Relaxed crystal structures

PaPt5Al (P4/mmm), relaxed in r2SCAN:
{"group": "P4/mmm", "cell": {"a": 4.118, "c": 7.091}, "sites": [["Pa", "1a", 0, 0, 0], ["Pt", "1c", 0.5, 0.5, 0], ["Pt", "4i", 0, 0.5, 0.2884], ["Al", "1d", 0.5, 0.5, 0.5]]}

TiPt5Si (P4/mmm), relaxed in LDA:
{"group": "P4/mmm", "cell": {"a": 3.907, "c": 6.751}, "sites": [["Ti", "1a", 0, 0, 0], ["Pt", "1c", 0.5, 0.5, 0], ["Pt", "4i", 0, 0.5, 0.2834], ["Si", "1d", 0.5, 0.5, 0.5]]}

HfPt5Sn (P4/mmm), relaxed in LDA:
{"group": "P4/mmm", "cell": {"a": 3.981, "c": 7.446}, "sites": [["Hf", "1a", 0, 0, 0], ["Pt", "1c", 0.5, 0.5, 0], ["Pt", "4i", 0, 0.5, 0.2584], ["Sn", "1d", 0.5, 0.5, 0.5]]}
